Relaxed structures: P-31c Ti6O(0001) on I-42d CuBS2(103)

4 cells of Ti6O(0001) on 2 of CuBS2(103), with [11-20] along [010]; the film is strained by −1.3% and −2.4% in the plane and +0.9% along its normal. The learned potential PET-MAD placed the film on the substrate, for up to three pairs of terminations. DFT then relaxed up to 6 Å on each side of the interface, with the rest of the substrate held and the rest of the film rigid, and the same atoms of each slab alone.

The interface (28 B, 28 Cu, 12 O, 56 S and 72 Ti atoms), relaxed in r2SCAN+rVV10:
196
Lattice="4.9743 0 0 0 17.4331 0 0 0 46.08" pbc="T T F"
S 1.217 3.011 7.026
S 3.704 11.728 7.026
S 0.95 0.048 7.829
S 3.437 8.765 7.829
B 0.415 1.846 8.037
B 2.902 10.563 8.037
S 3.719 5.816 8.738
S 1.231 14.533 8.738
Cu 2.372 3.895 8.752
Cu 4.859 12.611 8.752
B 2.723 7.382 8.856
B 0.236 16.099 8.856
S 4.021 2.274 9.27
S 1.534 10.991 9.27
Cu 2.428 0.672 9.512
Cu 4.916 9.389 9.512
S 1.145 7.501 9.747
S 3.632 16.218 9.747
B 4.961 5.953 10.22
B 2.474 14.669 10.22
S 1.003 4.37 10.519
S 3.49 13.086 10.519
B 4.944 2.75 10.883
B 2.457 11.467 10.883
S 1.23 1.325 11.315
S 3.717 10.041 11.315
Cu 2.493 8.133 11.447
Cu 0.006 16.85 11.447
S 3.993 6.484 11.828
S 1.506 15.2 11.828
Cu 2.47 4.859 12.148
Cu 4.957 13.575 12.148
S 3.721 2.995 12.347
S 1.234 11.712 12.347
B 2.487 1.565 12.784
B 0 10.282 12.784
S 0.981 8.635 13.105
S 3.468 17.352 13.105
B 0 6.988 13.426
B 2.487 15.705 13.426
S 1.244 5.566 13.884
S 3.731 14.283 13.884
Cu 0 3.695 14.069
Cu 2.487 12.411 14.069
S 1.507 2.048 14.391
S 3.994 10.764 14.391
Cu 0 0.401 14.712
Cu 2.487 9.117 14.712
S 3.731 7.245 14.898
S 1.244 15.962 14.898
B 2.487 5.824 15.355
B 0 14.54 15.355
S 3.468 4.177 15.677
S 0.981 12.893 15.677
B 2.487 2.53 15.998
B 0 11.246 15.998
S 3.731 1.108 16.455
S 1.244 9.825 16.455
Cu 0 7.953 16.641
Cu 2.487 16.669 16.641
S 1.507 6.306 16.962
S 3.994 15.022 16.962
Cu 0 4.659 17.284
Cu 2.487 13.375 17.284
S 1.244 2.787 17.469
S 3.731 11.504 17.469
B 0 1.365 17.927
B 2.487 10.082 17.927
S 3.468 8.435 18.248
S 0.981 17.151 18.248
B 2.487 6.788 18.57
B 0 15.505 18.57
S 3.731 5.366 19.027
S 1.244 14.083 19.027
Cu 2.487 3.494 19.212
Cu 0 12.211 19.212
S 4.005 1.851 19.515
S 1.507 10.569 19.523
Cu 2.539 0.181 19.792
Cu 4.954 8.916 19.899
S 1.219 7.032 20.058
S 3.757 15.769 20.078
B 4.916 5.578 20.501
B 2.495 14.372 20.535
S 0.986 3.949 20.837
S 3.512 12.737 20.844
B 0.047 2.281 21.107
B 2.518 11.093 21.079
S 1.283 0.829 21.513
S 3.68 9.648 21.638
Cu 2.417 7.678 21.891
Cu 0.011 16.436 21.853
S 3.988 6.073 22.043
S 1.581 14.875 22.233
Cu 2.514 4.411 22.418
S 1.284 11.407 22.493
Cu 4.972 13.295 22.497
S 3.746 2.502 22.552
B 2.508 1.08 22.98
B 0.031 10.063 22.975
S 0.739 8.353 23.468
S 3.591 16.984 23.516
B 2.514 15.423 23.857
Cu 3.577 5.914 24.307
Cu 4.504 3.474 24.405
Cu 2.697 8.388 24.357
S 3.942 14.123 24.354
S 1.685 4.597 24.55
Cu 2.293 11.445 24.464
S 1.531 1.406 24.605
S 4.519 10.836 24.727
B 4.532 7.625 24.755
Ti 0.86 14.438 26.014
Ti 3.353 15.856 26.101
Ti 3.372 1.436 26.221
Ti 0.658 5.847 26.249
Ti 0.904 17.204 26.197
Ti 0.759 8.788 26.317
Ti 3.372 12.881 26.343
Ti 0.878 2.949 26.412
Ti 3.255 4.335 26.484
Ti 3.191 10.025 26.501
Ti 3.352 7.275 26.553
Ti 0.85 11.629 26.561
Ti 4.12 17.398 28.447
Ti 1.624 1.374 28.494
Ti 4.195 14.471 28.453
Ti 1.696 15.869 28.459
Ti 4.057 2.79 28.61
Ti 1.559 4.387 28.631
Ti 1.576 7.205 28.584
Ti 1.673 13.094 28.603
Ti 4.105 5.732 28.676
Ti 4.157 8.679 28.722
Ti 1.635 10.078 28.686
Ti 4.089 11.524 28.667
O 4.97 1.359 29.782
O 2.547 14.514 29.779
O 2.448 5.776 29.877
O 0 10.144 29.914
Ti 3.336 15.925 31.047
Ti 0.837 17.393 31.049
Ti 3.325 1.363 31.06
Ti 0.822 2.815 31.057
Ti 3.309 4.319 31.103
Ti 0.817 5.764 31.117
Ti 3.295 7.201 31.106
Ti 0.847 8.698 31.134
Ti 0.856 11.586 31.109
Ti 3.348 13.087 31.07
Ti 0.869 14.492 31.055
Ti 3.336 10.141 31.155
Ti 4.115 2.855 33.349
Ti 1.627 7.213 33.349
Ti 4.115 11.572 33.349
Ti 1.627 15.93 33.349
Ti 1.64 1.425 33.363
Ti 1.633 4.287 33.358
Ti 4.127 5.783 33.363
Ti 4.12 8.645 33.358
Ti 1.64 10.141 33.363
Ti 1.633 13.003 33.358
Ti 4.127 14.5 33.363
Ti 4.12 17.361 33.358
O 2.475 2.858 34.604
O 4.963 7.217 34.604
O 2.475 11.575 34.604
O 4.963 15.933 34.604
Ti 3.314 1.425 35.821
Ti 0.833 2.861 35.84
Ti 3.313 4.298 35.828
Ti 0.826 5.783 35.821
Ti 3.32 7.219 35.84
Ti 0.826 8.656 35.828
Ti 3.314 10.141 35.821
Ti 0.833 11.577 35.84
Ti 3.313 13.014 35.828
Ti 0.826 14.499 35.821
Ti 3.32 15.936 35.84
Ti 0.826 17.372 35.828
Ti 1.605 1.409 38.071
Ti 4.147 2.821 38.081
Ti 1.653 4.356 38.071
Ti 4.092 5.767 38.071
Ti 1.66 7.179 38.081
Ti 4.14 8.714 38.071
Ti 1.605 10.125 38.071
Ti 4.147 11.537 38.081
Ti 1.653 13.072 38.071
Ti 4.092 14.483 38.071
Ti 1.66 15.896 38.081
Ti 4.14 17.431 38.071
O 4.953 1.407 39.097
O 2.466 5.765 39.097
O 4.953 10.123 39.097
O 2.466 14.482 39.097

The strained slab of P-31c Ti6O(0001) alone (12 O and 72 Ti atoms), relaxed in r2SCAN+rVV10:
84
Lattice="4.9743 0 0 0 17.4331 0 0 0 25.92" pbc="T T F"
Ti 3.341 1.417 6.597
Ti 0.862 2.894 6.605
Ti 3.347 4.303 6.604
Ti 0.856 5.776 6.599
Ti 3.349 7.252 6.604
Ti 0.863 8.661 6.604
Ti 3.341 10.134 6.598
Ti 0.862 11.61 6.605
Ti 3.346 13.018 6.604
Ti 0.858 14.493 6.601
Ti 3.347 15.97 6.603
Ti 0.863 17.378 6.604
Ti 1.643 1.417 8.779
Ti 4.152 2.845 8.802
Ti 1.666 4.352 8.804
Ti 4.13 5.775 8.779
Ti 1.666 7.204 8.803
Ti 4.154 8.71 8.803
Ti 1.643 10.133 8.78
Ti 4.153 11.562 8.802
Ti 1.665 13.068 8.805
Ti 4.129 14.492 8.777
Ti 1.665 15.921 8.804
Ti 4.154 17.427 8.803
O 0.015 1.42 10.059
O 2.503 5.779 10.059
O 0.015 10.137 10.059
O 2.503 14.495 10.059
Ti 3.345 1.411 11.315
Ti 0.854 2.854 11.301
Ti 3.345 4.349 11.306
Ti 0.858 5.77 11.315
Ti 3.341 7.213 11.301
Ti 0.858 8.707 11.306
Ti 3.345 10.128 11.315
Ti 0.854 11.571 11.301
Ti 3.345 13.066 11.306
Ti 0.857 14.486 11.315
Ti 3.341 15.929 11.301
Ti 0.858 17.424 11.306
Ti 1.659 1.437 13.578
Ti 4.133 2.867 13.565
Ti 1.652 4.299 13.574
Ti 4.146 5.795 13.578
Ti 1.646 7.226 13.565
Ti 4.139 8.657 13.574
Ti 1.659 10.154 13.578
Ti 4.133 11.584 13.565
Ti 1.652 13.015 13.574
Ti 4.146 14.512 13.578
Ti 1.646 15.942 13.565
Ti 4.139 17.374 13.574
O 2.494 2.871 14.819
O 0.007 7.229 14.819
O 2.494 11.587 14.819
O 0.007 15.946 14.819
Ti 3.332 1.437 16.037
Ti 3.332 4.31 16.043
Ti 0.845 5.795 16.037
Ti 0.845 8.668 16.043
Ti 3.332 10.153 16.037
Ti 3.332 13.027 16.043
Ti 0.845 14.512 16.037
Ti 0.845 17.385 16.043
Ti 0.852 2.873 16.055
Ti 3.339 7.231 16.055
Ti 0.852 11.59 16.055
Ti 3.339 15.948 16.055
Ti 4.159 0.01 18.287
Ti 1.624 1.421 18.287
Ti 4.166 2.833 18.297
Ti 1.672 4.368 18.287
Ti 4.111 5.779 18.287
Ti 1.679 7.191 18.297
Ti 4.159 8.726 18.287
Ti 1.624 10.137 18.287
Ti 4.166 11.55 18.297
Ti 1.672 13.085 18.287
Ti 4.111 14.496 18.287
Ti 1.679 15.908 18.297
O 4.972 1.419 19.313
O 2.485 5.777 19.313
O 4.972 10.136 19.313
O 2.485 14.494 19.313

The interface (28 B, 28 Cu, 12 O, 56 S and 72 Ti atoms), relaxed in r2SCAN+rVV10:
196
Lattice="4.9743 0 0 0 17.4331 0 0 0 44.8" pbc="T T F"
S 4.238 2.292 6.59
S 1.751 11.009 6.59
Cu 2.61 3.634 6.833
Cu 0.122 12.35 6.833
S 1.152 7.346 6.973
S 3.639 16.063 6.973
Cu 2.885 0.681 7.348
Cu 0.398 9.398 7.348
S 0.986 4.412 7.969
B 0.377 6.157 8.03
S 3.473 13.129 7.969
B 2.864 14.873 8.03
B 4.932 2.713 8.296
B 2.445 11.429 8.296
S 1.232 1.282 8.758
Cu 2.366 8.104 8.789
S 3.719 9.999 8.758
Cu 4.853 16.821 8.789
S 4.014 6.516 9.297
S 1.527 15.232 9.297
Cu 2.5 4.856 9.589
Cu 0.013 13.572 9.589
S 3.738 2.974 9.816
S 1.251 11.691 9.816
B 2.47 1.548 10.241
B 4.957 10.265 10.241
S 0.994 8.628 10.562
S 3.481 17.345 10.562
B 4.972 7.001 10.922
B 2.485 15.717 10.922
S 1.248 5.566 11.353
S 3.735 14.282 11.353
Cu 0.002 3.692 11.548
Cu 2.489 12.409 11.548
S 1.507 2.048 11.862
S 3.994 10.764 11.862
Cu 0 0.401 12.184
Cu 2.487 9.117 12.184
S 3.731 7.245 12.369
S 1.244 15.962 12.369
B 2.487 5.824 12.826
B 0 14.54 12.826
S 3.468 4.177 13.148
S 0.981 12.893 13.148
B 2.487 2.53 13.469
B 0 11.246 13.469
S 3.731 1.108 13.927
S 1.244 9.825 13.927
Cu 0 7.953 14.112
Cu 2.487 16.669 14.112
S 1.507 6.306 14.434
S 3.994 15.022 14.434
Cu 0 4.659 14.755
Cu 2.487 13.375 14.755
S 1.244 2.787 14.941
S 3.731 11.504 14.941
B 0 1.365 15.398
B 2.487 10.082 15.398
S 3.468 8.435 15.719
S 0.981 17.151 15.719
B 2.487 6.788 16.041
B 0 15.505 16.041
S 3.731 5.366 16.498
S 1.244 14.083 16.498
Cu 2.487 3.494 16.684
Cu 0 12.211 16.684
S 3.994 1.847 17.005
S 1.507 10.564 17.005
Cu 2.487 0.2 17.327
Cu 0 8.917 17.327
S 1.244 7.045 17.512
S 3.731 15.762 17.512
B 0 5.623 17.97
B 2.487 14.34 17.97
S 0.981 3.976 18.291
S 3.468 12.693 18.291
B 4.944 2.329 18.646
B 2.48 11.053 18.603
S 1.209 0.873 19.035
S 3.729 9.625 19.037
Cu 2.517 7.746 19.245
Cu 4.91 16.458 19.329
S 4.025 6.111 19.601
S 1.562 14.852 19.6
Cu 0 13.21 19.938
Cu 2.434 4.485 19.994
S 3.65 2.581 20.113
S 1.223 11.318 20.058
B 4.945 9.917 20.502
B 2.376 1.133 20.555
S 1.03 8.273 20.845
B 0.335 6.591 20.854
B 2.876 15.293 20.869
S 3.5 16.991 21.007
S 1.152 5.21 21.745
S 3.763 13.903 21.711
Cu 2.473 12.08 21.777
S 1.214 1.609 22
Cu 4.715 3.406 21.995
S 3.901 10.371 22.067
Cu 2.562 8.666 22.436
Cu 0.46 17.227 23.325
B 2.069 5.499 23.411
S 0.938 12.326 23.396
S 1.27 15.213 23.366
S 3.404 6.932 23.528
B 4.745 13.999 23.523
S 3.25 3.951 23.681
B 4.78 10.787 23.738
B 1.699 1.365 23.839
S 3.525 0.93 23.872
S 0.999 9.202 23.975
Ti 2.517 14.073 25.249
Ti 0.195 4.048 25.325
Ti 0.142 6.968 25.338
Ti 2.454 11.126 25.315
Ti 2.36 16.927 25.405
Ti 4.747 12.569 25.527
Ti 4.859 15.442 25.457
Ti 0.159 1.133 25.603
Ti 2.613 2.499 25.577
Ti 2.618 5.497 25.566
Ti 2.621 8.351 25.56
Ti 4.811 9.803 25.885
Ti 1.629 12.656 27.599
Ti 4.286 2.6 27.74
Ti 1.736 3.946 27.721
Ti 4.272 5.389 27.671
Ti 4.058 14.122 27.748
Ti 1.642 15.566 27.653
Ti 4.191 17.058 27.671
Ti 1.785 0.999 27.812
Ti 1.637 6.903 27.75
Ti 4.141 8.149 27.836
Ti 1.726 9.732 27.799
Ti 4.043 11.245 27.872
O 3.37 3.993 28.977
O 0.83 8.316 29.037
O 3.23 12.709 28.989
O 0.838 17.006 28.957
Ti 4.966 1.023 30.215
Ti 2.525 2.535 30.213
Ti 0.03 3.974 30.236
Ti 2.531 5.412 30.223
Ti 2.404 11.269 30.233
Ti 2.41 14.109 30.225
Ti 4.952 15.608 30.217
Ti 2.478 17.003 30.226
Ti 0.017 6.862 30.263
Ti 2.463 8.345 30.279
Ti 4.937 9.74 30.25
Ti 4.905 12.712 30.252
Ti 1.677 1.083 32.506
Ti 4.169 2.514 32.496
Ti 1.669 3.945 32.51
Ti 4.164 5.441 32.506
Ti 1.682 6.873 32.496
Ti 4.157 8.303 32.51
Ti 1.677 9.8 32.506
Ti 4.169 11.231 32.496
Ti 1.669 12.661 32.51
Ti 4.164 14.158 32.506
Ti 1.682 15.589 32.496
Ti 4.157 17.02 32.51
O 0.834 2.511 33.751
O 3.322 6.87 33.751
O 0.834 11.228 33.751
O 3.322 15.586 33.751
Ti 4.971 1.072 34.975
Ti 2.476 2.509 34.987
Ti 4.971 3.945 34.968
Ti 2.484 5.43 34.975
Ti 4.964 6.867 34.987
Ti 2.483 8.303 34.968
Ti 4.971 9.789 34.975
Ti 2.476 11.225 34.987
Ti 4.971 12.662 34.968
Ti 2.484 14.147 34.975
Ti 4.964 15.584 34.987
Ti 2.483 17.02 34.968
Ti 1.657 1.014 37.218
Ti 4.137 2.549 37.229
Ti 1.705 3.961 37.218
Ti 4.144 5.372 37.218
Ti 1.65 6.907 37.229
Ti 4.192 8.319 37.218
Ti 1.657 9.731 37.218
Ti 4.137 11.265 37.229
Ti 1.705 12.678 37.218
Ti 4.144 14.089 37.218
Ti 1.65 15.624 37.229
Ti 4.192 17.036 37.218
O 3.331 3.963 38.245
O 0.844 8.321 38.245
O 3.331 12.68 38.245
O 0.844 17.038 38.245
